Relaxed surfaces of CaNi7O12 (Im-3)

Miller indices refer to the conventional cell with roughly a = 7.2 Å. A slab's termination, or an adsorbate's site, needn't be the most stable one. Unless it was free, the lattice is the bulk crystal's, which may come from another functional.

A (321) slab (6 Ca, 42 Ni and 72 O atoms, net moment 40 μB), relaxed in r2SCAN with the first 50 atoms held:
120
Lattice="6.1619 0 0 -2.054 15.3706 0 0 0 26.9765" pbc="T T F"
O 4.071 14.911 11.313
O 0.548 2.119 11.468
O -0.548 4.618 11.555
O -0.037 7.216 11.606
O 3.56 6.284 11.688
Ni 2.054 1.098 11.774
Ni 5.135 1.098 11.774
Ni 1.027 8.783 11.774
Ca 4.108 8.783 11.774
O 2.091 10.35 11.941
O -1.506 11.282 11.86
O 2.602 12.949 11.993
O 3.56 0.077 12.079
O 4.145 2.655 12.234
O 2.017 4.222 12.402
Ni 2.054 6.038 12.725
Ni 5.135 6.038 12.725
Ni 1.027 13.724 12.725
Ni 4.108 13.724 12.725
O 2.091 7.855 13.047
O -0.037 9.422 13.215
O 0.548 12 13.37
O 2.017 1.726 13.508
O -0.548 14.499 13.456
O 5.614 0.795 13.589
Ca 0 3.294 13.675
Ni 3.081 3.294 13.675
Ni -1.027 10.979 13.675
Ni 2.054 10.979 13.675
O 4.145 4.861 13.843
O 0.548 5.793 13.762
O 4.656 7.459 13.895
O 3.56 9.958 13.981
O 4.145 12.536 14.136
O 2.017 14.103 14.303
Ni 1.027 0.549 14.626
Ni 4.108 0.549 14.626
Ni 0 8.234 14.626
Ni 3.081 8.234 14.626
O 4.145 2.365 14.949
O 2.017 3.932 15.116
O 2.602 6.511 15.272
O 1.506 9.009 15.358
O 2.017 11.608 15.41
O -0.548 10.676 15.491
Ni 1.027 5.489 15.577
Ni 4.108 5.489 15.577
Ca 0 13.175 15.577
Ni 3.081 13.175 15.577
O 2.602 0.303 15.663
O 2.12 10.57 7.495
O 3.952 2.93 7.841
O 1.635 1.85 7.9
O 2.467 12.895 7.872
O -0.653 10.901 7.963
Ca 1.947 4.214 8.114
O -0.061 5.682 8.087
Ni 0.937 11.954 8.076
Ni 3.752 11.695 8.16
Ni 5.059 4.276 8.316
O 0.589 8.446 8.426
O 0.233 13.622 8.488
O -1.98 15.067 8.609
Ni 0.185 1.443 8.929
Ni 3.099 1.712 8.943
Ni -0.922 9.311 8.898
Ni 2.035 9.414 8.932
O 0.128 3.31 9.207
O 3.817 5.053 9.39
O 4.594 7.599 9.371
O 3.649 10.167 9.455
Ni 0.004 6.657 9.678
O 4.289 12.631 9.67
O 1.471 11.458 9.796
Ni -0.918 14.215 9.8
Ca 2.174 14.251 9.796
O 4.697 1.255 9.865
Ni 3.075 6.671 9.906
O 2.071 0.494 10.009
O 1.501 5.653 10.036
O 2.571 3.044 10.225
O 2.229 8.274 10.38
O -0.158 9.667 10.619
Ni 1.005 3.855 10.84
Ni 3.101 11.517 10.837
Ni 4.031 3.894 10.892
Ni -0.012 11.474 10.862
O 0.14 13.307 11.097
O 0.43 2.047 15.657
O -1.909 14.702 15.759
O 0.022 7.011 15.965
O 5.542 4.496 16.094
O 3.973 8.601 16.295
Ni 1.011 10.4 16.527
Ni 4.113 10.382 16.545
Ni 1.862 2.631 16.583
Ni 5.083 2.689 16.602
O 4.141 12.182 16.863
O 4.763 1.015 17.333
O 3.933 6.321 17.304
O 2.306 13.944 17.347
O 3.41 3.175 17.438
O 1.637 5.278 17.414
Ni -0.966 7.682 17.414
Ca 1.917 7.73 17.422
Ni 0.133 0.002 17.5
Ni 1.016 15.369 17.501
O -0.046 9.278 17.654
O 2.593 10.282 17.653
O 0.656 11.881 17.68
O 1.717 1.233 17.788
O 0.199 3.143 17.906
O -0.493 14.316 18.021
Ni 3.299 4.816 18.12
Ni 2.456 12.19 18.066
Ni 0.016 4.944 18.209
Ni -0.917 12.54 18.389
O 0.049 6.779 18.592
O 4.688 4.673 19.114
O 3.724 12.49 19.303
